Relaxed structures: TiNbSe

In TiNbSe, a fraction x of the Se atoms was replaced by S. Every composition used one cell of 12 atoms with 4 of these sites, and the atoms and the lattice relaxed.

TiNbSe (P4/nmm), relaxed in r2SCAN+D3(BJ) (our DFT code):
{"group": "P4/nmm", "origin": 2, "cell": {"a": 3.355, "c": 9.73}, "sites": [["Nb", "2c", 0.25, 0.25, 0.0763], ["Se", "2c", 0.25, 0.25, 0.3586], ["Ti", "2c", 0.25, 0.25, 0.748]]}

TiNbSe (P4/nmm), relaxed in vdW-DF3-opt2 (Quantum ESPRESSO):
{"group": "P4/nmm", "origin": 2, "cell": {"a": 3.354, "c": 9.727}, "sites": [["Nb", "2c", 0.25, 0.25, 0.0761], ["Se", "2c", 0.25, 0.25, 0.3606], ["Ti", "2c", 0.25, 0.25, 0.7489]]}

TiNbSe (P4/nmm), relaxed in HSE06+D3(BJ) (our DFT code):
{"group": "P4/nmm", "origin": 2, "cell": {"a": 3.314, "c": 9.195}, "sites": [["Nb", "2c", 0.25, 0.25, 0.0792], ["Se", "2c", 0.25, 0.25, 0.3725], ["Ti", "2c", 0.25, 0.25, 0.7363]]}

Ti4Nb4Se3S (I4mm), relaxed in rVV10 (our DFT code):
{"group": "I4mm", "cell": {"a": 4.773, "c": 19.847}, "sites": [["Nb", "2a", 0, 0, 0.2119], ["Nb", "2a", 0, 0, 0.7104], ["Nb", "4b", 0, 0.5, 0.288], ["S", "2a", 0, 0, 0.0802], ["Se", "2a", 0, 0, 0.568], ["Se", "4b", 0, 0.5, 0.4297], ["Ti", "2a", 0, 0, 0.3737], ["Ti", "2a", 0, 0, 0.8741], ["Ti", "4b", 0, 0.5, 0.1232]]}

Ti2Nb2SeS (Imma), relaxed in rVV10 (our DFT code):
{"group": "Imma", "cell": {"a": 4.745, "b": 4.752, "c": 19.691}, "sites": [["Nb", "4e", 0, 0.25, 0.2105], ["Nb", "4e", 0, 0.25, 0.712], ["S", "4e", 0, 0.25, 0.5789], ["Se", "4e", 0, 0.25, 0.0663], ["Ti", "4e", 0, 0.25, 0.3773], ["Ti", "4e", 0, 0.25, 0.8771]]}

Ti2Nb2SeS (Imma), relaxed in vdW-DF3-opt2 (Quantum ESPRESSO):
{"group": "Imma", "cell": {"a": 4.695, "b": 4.704, "c": 18.999}, "sites": [["Nb", "4e", 0, 0.25, 0.2118], ["Nb", "4e", 0, 0.25, 0.7104], ["S", "4e", 0, 0.25, 0.0753], ["Se", "4e", 0, 0.25, 0.5633], ["Ti", "4e", 0, 0.25, 0.3802], ["Ti", "4e", 0, 0.25, 0.8802]]}

Ti2Nb2SeS (Imma), relaxed in HSE06+D3(BJ) (our DFT code):
{"group": "Imma", "cell": {"a": 4.649, "b": 4.658, "c": 17.919}, "sites": [["Nb", "4e", 0, 0.25, 0.21], ["Nb", "4e", 0, 0.25, 0.7089], ["S", "4e", 0, 0.25, 0.0682], ["Se", "4e", 0, 0.25, 0.5581], ["Ti", "4e", 0, 0.25, 0.3866], ["Ti", "4e", 0, 0.25, 0.8869]]}

Ti4Nb4SeS3 (I4mm), relaxed in rVV10 (our DFT code):
{"group": "I4mm", "cell": {"a": 4.733, "c": 19.21}, "sites": [["Nb", "2a", 0, 0, 0.2885], ["Nb", "2a", 0, 0, 0.7899], ["Nb", "4b", 0, 0.5, 0.2099], ["S", "2a", 0, 0, 0.4253], ["S", "4b", 0, 0.5, 0.0729], ["Se", "2a", 0, 0, 0.9379], ["Ti", "2a", 0, 0, 0.117], ["Ti", "2a", 0, 0, 0.617], ["Ti", "4b", 0, 0.5, 0.3795]]}

TiNbS (P4/nmm), relaxed in rVV10 (our DFT code):
{"group": "P4/nmm", "origin": 2, "cell": {"a": 3.339, "c": 9.335}, "sites": [["Nb", "2c", 0.25, 0.25, 0.0813], ["S", "2c", 0.25, 0.25, 0.3637], ["Ti", "2c", 0.25, 0.25, 0.728]]}

TiNbS (P4/nmm), relaxed in vdW-DF3-opt2 (Quantum ESPRESSO):
{"group": "P4/nmm", "origin": 2, "cell": {"a": 3.309, "c": 8.95}, "sites": [["Nb", "2c", 0.25, 0.25, 0.0822], ["S", "2c", 0.25, 0.25, 0.3725], ["Ti", "2c", 0.25, 0.25, 0.7194]]}
